Relaxed point defects in PtGe (Pnma)

Each is one defect in a periodic cell, named by the atoms that it adds and removes. Nearby atoms may have rearranged, and its site needn't be the most stable one. Unless it was free, the lattice is the bulk crystal's, which may come from another functional.

One Pt vacancy (Ge32Pt31), relaxed in r2SCAN:
63
Lattice="-5.7769 7.4241 -6.1251 5.7769 7.4241 -6.1251 0 14.8482 -24.5006" pbc="T T T"
Pt -2.879 25.044 -32.509
Pt 2.926 25.025 -32.492
Pt 0.029 25.048 -31.801
Ge -1.807 23.2 -31.16
Ge 4.166 23.2 -31.058
Pt -0.02 23.2 -29.421
Ge -1.1 21.352 -28.1
Ge -4.686 19.487 -27.019
Ge 1.089 19.512 -27.037
Pt -2.885 21.348 -26.39
Pt 2.931 21.334 -26.399
Pt 0.009 17.635 -25.702
Pt 0.019 21.35 -25.67
Ge -1.812 19.486 -25.036
Ge 3.965 19.475 -25.043
Ge -3.939 17.633 -23.973
Ge 1.776 17.616 -23.961
Pt -0.026 19.376 -23.303
Pt -2.823 15.776 -22.676
Pt 2.792 15.776 -22.649
Ge -1.046 14.065 -21.998
Ge -1.046 17.487 -21.998
Ge 4.677 17.624 -21.975
Ge 0.948 15.776 -21.038
Ge -4.679 15.776 -20.919
Pt -2.845 17.642 -20.274
Pt 2.892 17.629 -20.265
Pt 0.027 13.907 -19.519
Pt 0.027 17.645 -19.519
Ge -1.806 15.776 -18.903
Ge 3.962 15.776 -18.915
Ge -3.984 13.926 -17.84
Ge 1.817 13.929 -17.841
Pt -0.016 12.033 -17.187
Pt -0.015 15.776 -17.186
Pt -2.916 12.085 -16.523
Pt 2.878 12.089 -16.497
Ge -1.076 13.911 -15.854
Ge 4.714 13.882 -15.846
Ge 1.089 12.04 -14.787
Ge -4.686 12.066 -14.769
Pt 2.898 13.932 -14.134
Pt -2.851 13.951 -14.117
Pt 0.009 13.918 -13.452
Pt 0.019 10.203 -13.42
Ge -1.812 12.066 -12.786
Ge 3.965 12.078 -12.793
Ge -3.96 10.2 -11.716
Ge 1.793 10.202 -11.715
Pt -0.026 12.176 -11.053
Pt -0.025 8.352 -11.046
Pt -2.892 8.352 -10.371
Pt 2.875 8.352 -10.372
Ge -1.062 10.246 -9.721
Ge 4.701 10.218 -9.729
Ge -4.7 8.352 -8.653
Ge 1.102 8.352 -8.635
Pt 0.029 6.505 -7.3
Ge -4.001 6.512 -5.586
Ge 1.838 6.495 -5.597
Pt -0.016 4.671 -4.937
Pt -2.916 4.619 -4.273
Pt 2.878 4.616 -4.247

One Ge vacancy (Ge31Pt32), relaxed in r2SCAN:
63
Lattice="-5.7769 7.4241 -6.1251 5.7769 7.4241 -6.1251 0 14.8482 -24.5006" pbc="T T T"
Pt -2.873 25.052 -32.484
Pt 2.911 25.058 -32.513
Pt 0.028 25.066 -31.811
Ge 3.97 23.2 -31.173
Ge -1.851 23.2 -31.095
Pt 0.003 23.2 -29.457
Ge -1.123 21.393 -28.085
Ge -4.704 19.527 -27.018
Ge 1.085 19.514 -27.023
Pt -2.913 21.326 -26.38
Pt 2.923 21.345 -26.398
Pt 0.022 17.654 -25.692
Pt 0.013 21.365 -25.676
Ge -1.816 19.504 -25.042
Ge 3.974 19.48 -25.023
Ge -3.949 17.631 -23.965
Ge 1.759 17.605 -23.913
Pt -0.04 15.776 -23.36
Pt -0.051 19.497 -23.308
Pt -2.892 15.776 -22.62
Pt 2.799 15.776 -22.59
Ge 4.654 17.583 -21.959
Ge -0.951 13.995 -21.906
Ge -0.951 17.557 -21.906
Ge -4.69 15.776 -20.915
Pt -2.854 17.631 -20.273
Pt 2.864 17.65 -20.254
Pt -0.032 13.881 -19.537
Pt -0.032 17.671 -19.537
Ge -1.748 15.776 -18.951
Ge 3.902 15.776 -18.963
Ge -3.96 13.925 -17.855
Ge 1.798 13.925 -17.884
Pt -0.017 12.012 -17.156
Pt -0.015 15.776 -17.196
Pt -2.93 12.055 -16.501
Pt 2.869 12.071 -16.496
Ge -1.074 13.905 -15.857
Ge 4.68 13.925 -15.836
Ge -4.704 12.025 -14.768
Ge 1.085 12.038 -14.773
Pt -2.866 13.918 -14.137
Pt 2.904 13.924 -14.109
Pt 0.013 10.188 -13.426
Pt 0.022 13.899 -13.442
Ge -1.816 12.049 -12.792
Ge 3.974 12.072 -12.773
Ge -3.979 10.203 -11.759
Ge 1.817 10.203 -11.729
Pt -0.07 8.352 -11.082
Pt -0.051 12.056 -11.057
Pt -2.924 8.352 -10.375
Pt 2.862 8.352 -10.384
Ge -1.097 10.204 -9.711
Ge 4.702 10.223 -9.732
Ge 1.067 8.352 -8.67
Ge -4.699 8.352 -8.645
Pt 0.028 6.486 -7.311
Ge 1.828 6.497 -5.589
Ge -4.018 6.523 -5.537
Pt -0.017 4.692 -4.906
Pt -2.93 4.649 -4.251
Pt 2.869 4.634 -4.246
